Relaxed structures from a DFT study of 4H-SiC (P63mc) with Bi on 2.08% of the Si sites (1.0×10²¹ cm⁻³); periodic array of neutral dopants, site beside 4 C (quasi-cubic), at the undoped r2SCAN lattice

They can include metastable forms, forms that only their symmetry keeps from distorting, and reference structures, such as a clean host or a free molecule. Many lattices were held, and may come from another functional.

A doped cell (1 Bi, 48 C and 47 Si atoms), relaxed in r2SCAN on the undoped crystal's lattice:
96
Lattice="0 0 -10.0772 -9.2335 -5.3309 0 -9.2335 5.3309 0" pbc="T T T"
C -9.01 -5.202 -8.273
C -3.301 0.129 -8.273
C -10.772 2.408 -8.273
C -10.772 -2.679 -8.185
C -4.605 -2.659 -8.185
C -13.882 -2.639 -8.194
C -7.662 -2.639 -8.194
C -15.35 0.015 -8.194
C -12.318 -0.041 -8.194
C -9.227 -0.041 -8.194
C -6.195 0.015 -8.194
C -7.706 2.672 -8.185
Si -12.357 -3.495 -7.557
Si -9.188 -3.495 -7.557
Si -6.145 -3.548 -7.558
Si -16.854 -0.878 -7.557
Si -13.85 -0.888 -7.561
Si -10.772 -0.9 -7.558
Si -7.695 -0.888 -7.561
Si -4.691 -0.878 -7.557
Bi -1.539 -0.888 -7.568
Si -12.339 1.708 -7.557
Si -9.205 1.708 -7.557
Si -6.166 1.783 -7.558
C -9.229 -3.556 -5.663
C -6.151 -3.551 -5.665
C -16.927 -0.884 -5.663
C -13.85 -0.888 -5.669
C -10.772 -0.894 -5.665
C -7.695 -0.888 -5.669
C -4.617 -0.884 -5.663
C -12.308 1.774 -5.663
C -9.237 1.774 -5.663
C -6.16 1.78 -5.665
C -3.082 1.775 -5.663
C -1.539 -0.888 -5.41
Si -9.195 -5.309 -4.975
Si -10.772 -2.667 -5.037
Si -7.687 -2.661 -5.038
Si -4.615 -2.665 -5.037
Si -15.381 0.004 -5.038
Si -12.311 -0.009 -5.038
Si -9.233 -0.009 -5.038
Si -6.164 0.004 -5.038
Si -3.116 0.022 -4.975
Si -10.772 2.621 -4.975
Si -7.696 2.666 -5.037
Si -4.625 2.67 -5.038
C -13.857 -2.66 -3.156
C -10.772 -2.669 -3.15
C -7.688 -2.66 -3.156
C -4.614 -2.664 -3.15
C -15.381 0.003 -3.156
C -12.313 -0.008 -3.156
C -9.232 -0.008 -3.156
C -6.164 0.003 -3.156
C -7.698 2.667 -3.15
C -9.215 -5.32 -3.109
C -3.096 0.011 -3.109
C -10.772 2.644 -3.109
Si -10.772 -4.437 -2.508
Si -7.668 -4.427 -2.521
Si -15.392 -1.771 -2.522
Si -12.315 -1.782 -2.522
Si -9.229 -1.782 -2.522
Si -6.153 -1.771 -2.522
Si -3.083 -1.78 -2.508
Si -13.843 0.888 -2.522
Si -10.772 0.858 -2.521
Si -7.701 0.888 -2.522
Si -4.643 0.904 -2.521
Si -9.229 3.551 -2.508
C -7.66 -4.423 -0.646
C -15.397 -1.768 -0.628
C -12.315 -1.788 -0.628
C -9.229 -1.788 -0.628
C -6.148 -1.768 -0.628
C -3.077 -1.776 -0.613
C -10.772 0.849 -0.646
C -13.839 0.89 -0.628
C -7.706 0.89 -0.628
C -4.651 0.908 -0.646
C -1.539 0.887 -0.613
C -9.234 3.555 -0.613
Si -9.191 -5.306 -0.057
Si -3.12 0.025 -0.057
Si -10.772 2.616 -0.057
Si -13.864 -2.655 -0.004
Si -10.772 -2.665 0.001
Si -7.681 -2.655 -0.004
Si -4.617 -2.666 0.001
Si -15.373 0.007 -0.004
Si -12.313 -0.017 -0.004
Si -9.231 -0.017 -0.004
Si -6.171 0.007 -0.004
Si -7.694 2.665 0.001

A doped cell (1 Bi, 48 C and 47 Si atoms, net moment 0.2 μB), relaxed in r2SCAN on the undoped crystal's lattice:
96
Lattice="0 0 -10.0772 -9.2335 -5.3309 0 -9.2335 5.3309 0" pbc="T T T"
Si -12.311 0 -10.074
Si -6.156 0 -10.074
Bi 0 0 -10.058
C -10.77 -2.668 -8.189
C -7.697 -2.668 -8.189
C -4.616 -2.665 -8.193
C -15.392 -0.001 -8.189
C -12.311 0 -8.19
C -9.233 -0.001 -8.193
C -6.156 0 -8.19
C -3.075 -0.001 -8.189
C -10.771 2.668 -8.189
C -7.696 2.668 -8.189
C -4.617 2.666 -8.193
C 0 0 -7.856
Si -6.154 -3.553 -7.555
Si -13.846 -0.89 -7.558
Si -10.773 -0.884 -7.558
Si -7.694 -0.884 -7.558
Si -4.621 -0.89 -7.558
Si -12.315 1.774 -7.558
Si -9.233 1.775 -7.555
Si -6.152 1.774 -7.558
Si -3.08 1.778 -7.555
Si -9.233 -3.519 -7.482
Si -1.569 -0.906 -7.482
Si -7.665 4.425 -7.482
C -6.159 -3.556 -5.663
C -13.842 -0.893 -5.671
C -10.772 -0.879 -5.671
C -7.694 -0.879 -5.671
C -4.625 -0.893 -5.671
C -12.32 1.772 -5.671
C -9.233 1.781 -5.663
C -6.147 1.772 -5.671
C -3.074 1.775 -5.663
C -9.233 -3.526 -5.61
C -1.563 -0.902 -5.61
C -7.671 4.429 -5.61
Si -4.619 -2.667 -5.041
Si -10.777 -2.645 -5.032
Si -7.69 -2.645 -5.032
Si -15.369 -0.007 -5.032
Si -12.311 0 -5.044
Si -9.233 0.003 -5.041
Si -6.156 0 -5.044
Si -3.098 -0.007 -5.032
Si 0 0 -5.024
Si -10.788 2.651 -5.032
Si -7.679 2.651 -5.032
Si -4.614 2.664 -5.041
C -4.617 -2.665 -3.152
C -10.782 -2.642 -3.164
C -7.685 -2.642 -3.164
C -15.364 -0.004 -3.164
C -12.311 0 -3.158
C -9.233 0 -3.152
C -6.156 0 -3.158
C -3.103 -0.004 -3.164
C -10.788 2.645 -3.164
C -7.679 2.645 -3.164
C -4.617 2.666 -3.152
C 0 0 -3.106
Si -7.642 -4.412 -2.568
Si -1.592 0.919 -2.568
Si -9.233 3.493 -2.568
Si -12.32 -1.771 -2.52
Si -9.233 -1.778 -2.533
Si -6.147 -1.771 -2.52
Si -3.077 -1.777 -2.533
Si -13.84 0.893 -2.52
Si -10.774 0.878 -2.52
Si -7.693 0.878 -2.52
Si -4.627 0.893 -2.52
Si -6.156 3.554 -2.533
C -7.449 -4.301 -0.728
C -1.784 1.03 -0.728
C -9.233 3.271 -0.728
C -9.233 -1.79 -0.632
C -3.066 -1.77 -0.632
C -12.344 -1.746 -0.625
C -6.123 -1.746 -0.625
C -10.783 0.844 -0.625
C -7.684 0.844 -0.625
C -13.806 0.901 -0.625
C -4.661 0.901 -0.625
C -6.167 3.561 -0.632
Si -4.606 -2.659 -0.004
Si -10.815 -2.609 -0.007
Si -7.652 -2.609 -0.007
Si -15.319 0.009 -0.007
Si -9.233 -0.012 -0.004
Si -3.148 0.009 -0.007
Si -10.8 2.6 -0.007
Si -7.667 2.6 -0.007
Si -4.627 2.671 -0.004
